Relaxed structures from a DFT study of interstitial Cu at the As core of the Lomer edge dislocation in GaAs (F-43m)

They can include metastable forms and reference structures, such as a clean host or a free molecule. Learned potentials proposed many of the starting structures, and made any amorphous part.

The defect in the dipole's cell (As280CuGa280, charge +1), relaxed in r2SCAN:
561
Lattice="19.9079 -20.1493 -2.0116 19.9108 20.1493 1.9971 0 0 16.0337" pbc="T T T"
Ga 19.969 -17.995 -0.006
As 22.058 -16.561 -0.009
As 18.102 -16.487 -0.008
Ga 24.441 -12.286 -0.007
Ga 20.453 -12.246 -0.008
Ga 16.554 -12.141 -0.008
Ga 12.634 -11.981 -0.006
As 26.513 -10.889 -0.003
As 18.538 -10.754 -0.008
As 22.462 -10.813 -0.007
As 10.616 -10.674 -0.003
As 14.64 -10.678 -0.008
Ga 8.619 -6.676 0.002
Ga 12.599 -6.677 -0.007
Ga 16.505 -6.566 -0.007
Ga 20.374 -6.481 -0.006
Ga 24.381 -6.475 -0.006
Ga 28.466 -6.401 -0.013
Ga 32.546 -6.365 0.005
As 10.613 -5.368 -0.001
As 6.715 -5.228 0.002
As 14.508 -5.227 -0.004
As 18.359 -5.038 -0.004
As 22.315 -5.03 -0.003
As 26.342 -4.984 -0.002
As 34.689 -4.97 -0.009
Ga 9.392 -1.246 -0.002
Ga 11.824 -1.247 0.003
Ga 5.557 -0.824 0
Ga 15.669 -0.824 -0.001
Ga 1.56 -0.739 -0.001
Ga 19.682 -0.741 -0.002
Ga 23.712 -0.695 -0.004
Ga 37.372 -0.691 -0.016
Ga 27.758 -0.631 0.013
Ga 33.436 -0.552 -0.017
As 30.483 -4.885 0.05
Ga 30.68 -1.944 0.528
As 19.571 -19.394 1.997
Ga 18.309 -15.082 1.999
Ga 22.27 -15.14 1.997
As 20.342 -13.665 1.997
As 24.354 -13.74 1.997
As 16.48 -13.515 1.997
Ga 18.541 -9.362 1.997
Ga 22.466 -9.369 1.998
Ga 26.508 -9.396 2.004
Ga 30.516 -9.395 2.001
Ga 10.613 -9.332 2.001
Ga 14.634 -9.334 1.996
As 8.603 -8.017 2.006
As 12.626 -8.017 1.998
As 16.584 -7.933 1.998
As 20.477 -7.902 1.999
As 24.466 -7.933 2.001
As 28.501 -7.88 2.015
Ga 10.604 -4.038 2.003
Ga 6.835 -3.868 2.008
Ga 14.381 -3.867 1.999
Cu 29.872 -3.717 2.041
Ga 18.149 -3.628 2
Ga 22.1 -3.601 2.001
Ga 26.134 -3.533 2.007
Ga 34.893 -3.497 1.985
As 8.784 -2.521 2
As 12.434 -2.522 2.011
As 5.12 -2.213 2.004
As 16.103 -2.213 2.005
As 20.028 -2.144 2.003
As 24.005 -2.114 2.002
As 37.048 -2.105 1.988
As 28.093 -2.041 2.025
As 33.009 -1.931 1.965
Ga 8.192 1.908 2.003
Ga 13.031 1.905 2.01
Ga 4.067 2.1 2.005
Ga 17.165 2.096 2.007
Ga 21.181 2.147 2.005
Ga 25.114 2.214 2.006
Ga 35.962 2.241 2
Ga 28.8 2.667 1.991
Ga 32.265 2.676 1.987
As 10.615 3.104 2.007
As 6.251 3.465 2.003
As 14.981 3.458 2.011
As 19.087 3.581 2.009
As 23.058 3.645 2.006
As 26.775 3.926 1.998
As 34.286 3.937 1.991
As 30.528 4.273 1.992
Ga 8.604 7.72 2.007
Ga 12.627 7.721 2.008
Ga 16.694 7.863 2.008
Ga 20.686 7.897 2.006
Ga 24.588 8.004 2.002
Ga 28.508 8.168 1.996
As 10.614 9.242 2.01
As 14.622 9.265 2.009
As 18.676 9.332 2.007
As 22.602 9.391 2.004
As 26.501 9.471 2.001
Ga 24.627 13.581 2.002
Ga 16.745 13.683 2.002
Ga 20.758 13.668 2.001
As 18.818 15.122 2.001
As 22.775 15.109 2
Ga 19.96 -17.998 4.002
As 22.052 -16.563 4
As 18.091 -16.493 4.004
Ga 24.44 -12.287 4.003
Ga 20.453 -12.246 4.001
Ga 16.552 -12.141 4.001
Ga 12.632 -11.98 4.002
As 26.511 -10.891 4.007
As 18.537 -10.754 4.001
As 22.462 -10.813 4.002
As 10.615 -10.672 4.006
As 14.639 -10.677 4.001
Ga 8.618 -6.676 4.011
Ga 12.599 -6.677 4.002
Ga 16.506 -6.566 4.002
Ga 20.375 -6.48 4.004
Ga 24.383 -6.475 4.008
Ga 32.518 -6.36 4.008
As 10.613 -5.367 4.008
As 6.714 -5.228 4.011
As 14.507 -5.226 4.005
As 18.359 -5.038 4.005
As 22.316 -5.03 4.005
As 26.351 -4.995 4.007
As 34.673 -4.971 3.983
As 30.475 -4.887 3.983
Ga 9.391 -1.245 4.008
Ga 11.823 -1.247 4.012
Ga 5.553 -0.824 4.01
Ga 15.669 -0.824 4.009
Ga 1.55 -0.739 4.01
Ga 19.683 -0.741 4.009
Ga 23.717 -0.696 4.01
Ga 37.344 -0.69 3.995
Ga 27.775 -0.628 4.007
Ga 33.312 -0.592 3.978
As 7.748 0.524 4.005
As 13.477 0.52 4.016
As 3.683 0.698 4.008
As 17.548 0.693 4.012
As 21.576 0.749 4.01
As 25.599 0.835 4.013
As 35.48 0.859 4.003
As 29.285 1.32 3.991
As 31.781 1.335 3.991
Ga 10.616 4.636 4.011
Ga 6.412 4.91 4.008
Ga 14.817 4.906 4.014
Ga 18.87 5.005 4.012
Ga 22.839 5.056 4.011
Ga 26.68 5.299 4.001
Ga 34.377 5.305 3.996
Ga 30.527 5.571 3.996
As 8.585 6.212 4.011
As 12.646 6.212 4.013
As 16.784 6.405 4.014
As 20.803 6.475 4.012
As 24.665 6.628 4.006
As 28.517 6.836 4
As 32.536 6.837 3.996
Ga 14.624 10.762 4.013
Ga 18.668 10.781 4.01
Ga 22.595 10.784 4.008
Ga 26.502 10.815 4.005
As 16.666 12.221 4.007
As 20.658 12.245 4.007
As 24.552 12.213 4.006
As 12.619 12.276 4.018
Ga 22.985 16.52 4.005
Ga 19.041 16.555 4.003
As 21.114 18.008 4.001
Ga 28.492 -6.4 4.052
As 19.552 -19.4 6.003
Ga 18.305 -15.085 6.005
Ga 22.267 -15.141 6.005
As 20.339 -13.666 6.005
As 24.352 -13.742 6.006
As 16.477 -13.516 6.004
Ga 18.541 -9.362 6.005
Ga 22.464 -9.369 6.007
Ga 26.498 -9.413 6.022
Ga 10.612 -9.332 6.01
Ga 14.634 -9.333 6.004
As 8.602 -8.017 6.015
As 12.626 -8.017 6.007
As 16.584 -7.933 6.007
As 20.477 -7.902 6.008
As 24.466 -7.937 6.011
As 28.493 -7.91 6.033
Ga 10.603 -4.037 6.012
Ga 6.83 -3.867 6.017
Ga 14.385 -3.866 6.008
Ga 18.163 -3.627 6.008
Ga 22.134 -3.598 6.007
Ga 26.222 -3.529 5.999
Ga 34.817 -3.518 5.985
Ga 30.508 -3.425 5.968
As 8.781 -2.521 6.009
As 12.434 -2.522 6.019
As 5.109 -2.215 6.012
As 16.111 -2.214 6.013
As 20.048 -2.146 6.011
As 24.056 -2.118 6.009
As 36.989 -2.113 5.994
As 28.216 -2.033 6.002
As 32.826 -2.02 5.967
Ga 8.189 1.907 6.012
Ga 13.032 1.905 6.018
Ga 4.062 2.099 6.013
Ga 17.166 2.095 6.016
Ga 21.183 2.146 6.014
Ga 25.116 2.211 6.015
Ga 35.95 2.226 6.005
Ga 28.796 2.666 5.991
Ga 32.261 2.675 5.992
As 10.614 3.103 6.015
As 6.247 3.464 6.011
As 14.981 3.457 6.019
As 19.089 3.58 6.017
As 23.059 3.644 6.017
As 26.774 3.927 6.005
As 34.284 3.934 5.999
As 30.525 4.272 6
Ga 8.604 7.72 6.017
Ga 12.626 7.722 6.017
Ga 16.694 7.863 6.017
Ga 20.686 7.898 6.015
Ga 24.588 8.004 6.01
Ga 28.508 8.168 6.004
As 10.614 9.242 6.018
As 14.623 9.264 6.016
As 18.676 9.333 6.014
As 22.602 9.391 6.012
As 26.501 9.471 6.009
Ga 24.626 13.582 6.011
Ga 16.737 13.688 6.009
Ga 20.755 13.67 6.011
As 18.814 15.122 6.005
As 22.773 15.109 6.008
Ga 19.953 -18.001 8.006
As 22.047 -16.566 8.006
As 18.08 -16.502 8.003
Ga 24.437 -12.292 8.014
Ga 20.454 -12.245 8.007
Ga 16.551 -12.14 8.007
Ga 12.631 -11.979 8.01
As 26.509 -10.899 8.022
As 18.537 -10.754 8.009
As 22.462 -10.814 8.01
As 10.614 -10.672 8.014
As 14.639 -10.677 8.008
Ga 8.619 -6.675 8.019
Ga 12.6 -6.676 8.01
Ga 16.509 -6.565 8.01
Ga 20.381 -6.479 8.011
Ga 24.39 -6.473 8.012
Ga 28.477 -6.387 8.018
Ga 32.575 -6.384 8.011
As 10.613 -5.367 8.016
As 6.714 -5.227 8.019
As 14.51 -5.226 8.014
As 18.365 -5.037 8.013
As 22.326 -5.028 8.012
As 26.362 -4.979 8.011
As 34.686 -4.973 7.998
As 30.527 -4.858 8.019
Ga 9.389 -1.245 8.015
Ga 11.823 -1.246 8.02
Ga 5.545 -0.825 8.017
Ga 15.674 -0.824 8.017
Ga 1.534 -0.742 8.016
Ga 19.693 -0.743 8.016
Ga 23.734 -0.701 8.013
Ga 37.316 -0.697 7.998
Ga 27.824 -0.636 8.005
Ga 33.227 -0.637 7.98
As 7.743 0.522 8.013
As 13.48 0.518 8.024
As 3.673 0.695 8.015
As 17.554 0.692 8.02
As 21.587 0.746 8.017
As 25.623 0.82 8.013
As 35.43 0.827 7.995
As 29.284 1.337 8.003
As 31.773 1.34 8.001
Ga 10.616 4.634 8.02
Ga 6.41 4.908 8.017
Ga 14.817 4.905 8.022
Ga 18.871 5.004 8.02
Ga 22.84 5.056 8.019
Ga 26.681 5.298 8.009
Ga 34.373 5.305 8.002
Ga 30.526 5.57 8.004
As 8.584 6.21 8.02
As 12.647 6.21 8.021
As 16.785 6.404 8.022
As 20.803 6.475 8.02
As 24.666 6.628 8.014
As 28.517 6.836 8.009
As 32.533 6.838 8.004
Ga 10.617 10.745 8.027
Ga 14.628 10.756 8.022
Ga 18.669 10.781 8.017
Ga 22.595 10.784 8.017
Ga 26.502 10.815 8.014
As 16.667 12.22 8.013
As 20.659 12.245 8.015
As 24.552 12.213 8.015
As 12.628 12.27 8.017
Ga 22.969 16.521 8.012
Ga 19.002 16.554 8.008
As 21.088 18.004 8.009
As 19.559 -19.398 10.011
Ga 18.308 -15.081 10
Ga 22.266 -15.144 10.01
As 20.341 -13.665 10.007
As 24.35 -13.747 10.014
As 16.479 -13.515 10.01
Ga 18.543 -9.361 10.012
Ga 22.467 -9.369 10.013
Ga 26.508 -9.398 10.019
Ga 10.613 -9.332 10.018
Ga 14.635 -9.333 10.012
As 8.603 -8.017 10.023
As 12.626 -8.017 10.015
As 16.585 -7.933 10.014
As 20.48 -7.901 10.015
As 24.47 -7.933 10.016
As 28.513 -7.879 10.024
Ga 10.604 -4.037 10.02
Ga 6.829 -3.866 10.025
Ga 14.386 -3.865 10.016
Ga 18.166 -3.627 10.017
Ga 22.14 -3.598 10.017
Ga 26.231 -3.528 10.016
Ga 34.821 -3.525 10.007
Ga 30.532 -3.374 10.02
As 8.781 -2.521 10.017
As 12.435 -2.522 10.027
As 5.108 -2.216 10.021
As 16.113 -2.215 10.021
As 20.052 -2.147 10.02
As 24.063 -2.117 10.018
As 36.986 -2.113 10.006
As 28.225 -2.026 10.018
As 32.83 -2.019 10.004
Ga 8.187 1.906 10.019
Ga 13.033 1.904 10.026
Ga 4.058 2.097 10.02
Ga 17.168 2.094 10.023
Ga 21.187 2.144 10.02
Ga 25.125 2.205 10.016
Ga 35.932 2.212 9.995
Ga 28.796 2.669 10.012
Ga 32.261 2.673 10.009
As 10.614 3.101 10.023
As 6.245 3.462 10.018
As 14.983 3.456 10.027
As 19.091 3.579 10.025
As 23.064 3.64 10.02
As 26.773 3.928 10.014
As 34.282 3.934 10.005
As 30.526 4.272 10.009
Ga 8.605 7.715 10.026
Ga 12.629 7.717 10.027
Ga 16.697 7.86 10.026
Ga 20.686 7.898 10.023
Ga 24.589 8.004 10.018
Ga 28.508 8.168 10.013
As 10.617 9.237 10.029
As 14.625 9.26 10.025
As 18.677 9.332 10.022
As 22.603 9.39 10.02
As 26.501 9.471 10.018
Ga 24.626 13.582 10.019
Ga 16.749 13.681 10.016
Ga 20.756 13.67 10.018
As 18.813 15.123 10.015
As 22.772 15.109 10.016
Ga 19.966 -17.998 12.012
As 22.056 -16.563 12.015
As 18.105 -16.483 12.005
Ga 24.439 -12.291 12.015
Ga 20.452 -12.247 12.014
Ga 16.553 -12.142 12.014
Ga 12.633 -11.981 12.019
As 26.511 -10.895 12.018
As 18.538 -10.754 12.016
As 22.461 -10.815 12.016
As 10.615 -10.673 12.022
As 14.64 -10.678 12.016
Ga 8.62 -6.676 12.027
Ga 12.601 -6.676 12.018
Ga 16.509 -6.565 12.018
Ga 20.38 -6.479 12.019
Ga 24.387 -6.475 12.021
Ga 28.476 -6.381 12.029
Ga 32.58 -6.38 12.027
As 10.614 -5.367 12.025
As 6.715 -5.227 12.027
As 14.51 -5.226 12.022
As 18.364 -5.038 12.021
As 22.324 -5.028 12.022
As 26.357 -4.981 12.023
As 34.694 -4.975 12.016
As 30.531 -4.851 12.029
Ga 9.39 -1.245 12.023
Ga 11.824 -1.246 12.028
Ga 5.548 -0.825 12.025
Ga 15.673 -0.824 12.025
Ga 1.54 -0.741 12.025
Ga 19.691 -0.743 12.023
Ga 23.729 -0.7 12.022
Ga 37.327 -0.695 12.01
Ga 27.806 -0.628 12.022
Ga 33.259 -0.621 12.01
As 7.745 0.522 12.022
As 13.48 0.518 12.032
As 3.677 0.696 12.024
As 17.553 0.692 12.028
As 21.584 0.747 12.025
As 25.614 0.826 12.022
As 35.449 0.839 12.003
As 29.286 1.333 12.017
As 31.777 1.339 12.016
Ga 10.617 4.632 12.027
Ga 6.411 4.906 12.024
Ga 14.819 4.903 12.03
Ga 18.871 5.003 12.028
Ga 22.84 5.055 12.023
Ga 26.68 5.299 12.019
Ga 34.374 5.307 12.007
Ga 30.526 5.571 12.014
As 8.585 6.207 12.028
As 12.648 6.207 12.03
As 16.786 6.403 12.03
As 20.804 6.474 12.026
As 24.665 6.628 12.022
As 28.517 6.835 12.017
As 32.534 6.838 12.011
Ga 10.619 10.746 12.032
Ga 14.634 10.753 12.028
Ga 18.672 10.779 12.025
Ga 22.596 10.784 12.024
Ga 26.502 10.815 12.022
As 16.67 12.219 12.022
As 20.659 12.245 12.023
As 24.553 12.213 12.023
As 12.63 12.272 12.031
Ga 22.968 16.521 12.021
Ga 19 16.553 12.02
As 21.086 18.003 12.018
As 19.585 -19.391 14.02
Ga 18.309 -15.081 14.018
Ga 22.27 -15.14 14.02
As 20.343 -13.665 14.019
As 24.355 -13.741 14.021
As 16.48 -13.514 14.02
Ga 18.541 -9.363 14.02
Ga 22.464 -9.371 14.021
Ga 26.5 -9.407 14.02
Ga 10.613 -9.333 14.026
Ga 14.635 -9.334 14.02
As 8.603 -8.017 14.031
As 12.626 -8.018 14.023
As 16.584 -7.934 14.022
As 20.477 -7.903 14.023
As 24.465 -7.936 14.024
As 28.499 -7.896 14.021
Ga 10.604 -4.037 14.028
Ga 6.832 -3.867 14.033
Ga 14.385 -3.866 14.024
Ga 18.16 -3.628 14.026
Ga 22.127 -3.599 14.028
Ga 26.202 -3.528 14.028
Ga 34.85 -3.516 14.02
As 8.783 -2.521 14.025
As 12.435 -2.522 14.035
As 5.114 -2.215 14.03
As 16.11 -2.214 14.03
As 20.044 -2.146 14.028
As 24.045 -2.115 14.029
As 37.012 -2.109 14.018
As 28.183 -2.026 14.025
As 32.89 -1.996 14.025
Ga 8.191 1.906 14.027
Ga 13.032 1.904 14.034
Ga 4.066 2.099 14.027
Ga 17.166 2.095 14.031
Ga 21.182 2.146 14.028
Ga 25.115 2.214 14.024
Ga 35.968 2.248 13.983
Ga 28.798 2.668 14.026
Ga 32.266 2.678 14.022
As 10.616 3.102 14.032
As 6.249 3.463 14.027
As 14.982 3.456 14.036
As 19.089 3.58 14.033
As 23.058 3.645 14.028
As 26.774 3.927 14.023
As 34.288 3.939 14.011
As 30.527 4.273 14.019
Ga 8.605 7.716 14.032
Ga 12.629 7.717 14.033
Ga 16.697 7.86 14.033
Ga 20.687 7.896 14.03
Ga 24.588 8.003 14.027
Ga 28.508 8.168 14.021
As 10.617 9.239 14.034
As 14.625 9.261 14.033
As 18.678 9.331 14.03
As 22.603 9.39 14.028
As 26.502 9.47 14.026
Ga 24.627 13.582 14.027
Ga 16.754 13.678 14.027
Ga 20.759 13.669 14.027
As 18.817 15.122 14.025
As 22.774 15.109 14.025
Ga 30.505 -3.386 14.065
As 7.75 0.524 16.03
As 13.478 0.52 16.041
As 3.689 0.699 16.032
As 17.547 0.693 16.036
As 21.573 0.75 16.033
As 25.591 0.839 16.03
As 35.539 0.894 15.996
As 29.288 1.321 16.025
As 31.8 1.331 16.019
Ga 10.616 4.634 16.036
Ga 6.412 4.909 16.032
Ga 14.817 4.905 16.039
Ga 18.87 5.005 16.037
Ga 22.84 5.056 16.034
Ga 26.68 5.298 16.028
Ga 34.379 5.305 16.018
Ga 30.527 5.571 16.023
As 8.585 6.21 16.036
As 12.647 6.21 16.038
As 16.784 6.405 16.039
As 20.803 6.475 16.036
As 24.666 6.628 16.031
As 28.517 6.835 16.026
As 32.537 6.836 16.02
Ga 10.617 10.748 16.038
Ga 14.63 10.757 16.036
Ga 18.672 10.779 16.034
Ga 22.596 10.784 16.033
Ga 26.503 10.815 16.03
As 16.67 12.218 16.033
As 20.66 12.244 16.031
As 24.553 12.213 16.031
As 12.628 12.275 16.044
Ga 22.976 16.52 16.03
Ga 19.017 16.552 16.031
As 21.098 18.005 16.028
